Relaxed structures from a DFT study of these cases:
- a 2-atom Cu cluster on bare bixbyite In2O3(111)
- a single Cu adatom on bare bixbyite In2O3(111)
- a 3-atom Cu cluster on bare bixbyite In2O3(111)
- a 4-atom Cu cluster on bare bixbyite In2O3(111)
- a 5-atom Cu cluster on bare bixbyite In2O3(111)
- a 6-atom Cu cluster on bare bixbyite In2O3(111)

They can include metastable forms and reference structures, such as a clean host or a free molecule. Learned potentials proposed many of the starting structures, and made any amorphous part.

A slab (Cu6In48O72), relaxed in rev-vdW-DF2 with the first 40 atoms held:
126
Lattice="14.3236 0 0 -7.1618 12.4046 0 0 0 26.4" pbc="T T F"
O -0.072 6.263 2
O 1.769 9.211 2
O -1.705 9.331 2
O 3.417 6.01 2.369
O -3.668 6.436 2.369
O 0.243 12.359 2.369
O 10.505 0.03 2.508
O 8.788 2.981 2.468
O 1.933 3.287 2.508
O 5.347 3.3 2.468
O 7.343 6.12 2.468
O 9.04 9.083 2.508
In -0.002 8.268 2.784
In 6.966 1.944 2.857
In 9.152 5.06 2.857
In 5.36 5.396 2.857
In -1.804 5.543 2.966
In 3.259 8.071 2.966
In -1.462 11.191 2.966
In 10.611 2.016 3.105
In 3.6 2.203 3.105
In 1.517 5.307 3.093
In 7.267 8.181 3.105
In -3.327 8.433 3.093
In 1.802 11.065 3.093
In 0.326 2.225 3.333
In -5.4 11.005 3.333
In 5.067 11.574 3.333
O 1.904 0.682 3.372
O 12.776 1.308 3.372
O 6.798 10.41 3.372
O 5.116 0.781 3.595
O 11.084 4.04 3.595
O 5.277 7.579 3.595
O -0.347 4.232 3.854
O 3.665 9.989 3.854
O -3.326 10.585 3.854
O 1.596 7.308 4.069
O -1.633 7.364 4.069
O 0.03 10.133 4.069
O 7.228 2.192 4.998
O 5.445 5.043 4.995
O 8.803 5.163 4.996
O 10.519 1.826 5.271
O 3.476 2.379 5.269
O 7.483 8.198 5.266
O 1.933 4.869 5.414
O -3.912 8.297 5.419
O 1.98 11.639 5.428
O 0.294 1.984 5.518
O -5.594 11.149 5.516
O 5.287 11.668 5.521
In 5.364 1.285 5.791
In 10.523 4.005 5.784
In 5.592 7.109 5.787
In 2.044 0.839 5.87
In 12.565 1.348 5.866
In 6.862 10.207 5.865
In 0.002 4.144 6.008
In 7.157 4.134 6.034
In -3.575 10.336 6.016
In 3.573 10.317 6.013
In 1.751 6.924 6.14
In -2.04 7.424 6.14
In 0.285 10.456 6.143
In 8.719 1.15 6.259
In 3.798 4.275 6.255
In 8.965 6.974 6.254
O -0.296 6.282 6.592
O 1.861 9.001 6.593
O -1.575 9.517 6.593
O -1.936 3.392 6.658
O 5.192 9.02 6.66
O -3.259 12.389 6.664
O 6.829 0.057 6.825
O 10.865 5.879 6.813
O 3.795 6.463 6.814
O 5.519 3.097 7.086
O 8.876 3.234 7.09
O 7.081 6.071 7.085
O 1.612 0.92 7.99
O 12.674 0.971 8.014
O 7.121 10.537 7.985
O 0.331 3.989 8.19
O -3.872 10.139 8.193
O 3.552 10.656 8.194
O 3.254 4.212 8.43
O 9.183 7.475 8.422
O 9.058 0.745 8.459
In -0.315 6.062 8.76
O 1.562 6.95 8.753
O -1.921 7.572 8.757
In 2.068 9.093 8.764
In -1.767 9.647 8.761
O 0.356 10.275 8.758
In -1.552 3.023 8.867
In 5.355 9.505 8.918
In -3.772 12.276 8.915
In 7.061 0.061 8.987
In 10.727 6.078 8.972
In 3.693 6.248 8.975
In 10.991 0.151 9.091
In 1.833 2.767 9.099
In 8.64 9.433 9.074
In 7.149 12.403 9.095
In 8.876 2.92 9.212
In 5.175 3.204 9.215
In 7.335 6.307 9.215
O -1.918 4.969 9.617
O 3.805 8.243 9.631
O -1.899 11.571 9.625
O 6.952 2.116 9.678
O 8.981 4.994 9.681
O 5.51 5.288 9.665
O 3.634 1.831 9.778
O 10.888 2.293 9.821
O 6.937 8.328 9.772
O -5.449 11.342 10.113
O 0.052 2.03 10.156
O 5.392 11.424 10.15
Cu 11.469 1.779 11.541
Cu -6.147 11.809 11.786
Cu -0.319 1.565 11.966
Cu 5.605 11.968 11.966
Cu 12.254 1.226 13.646
Cu -7.14 12.399 13.788
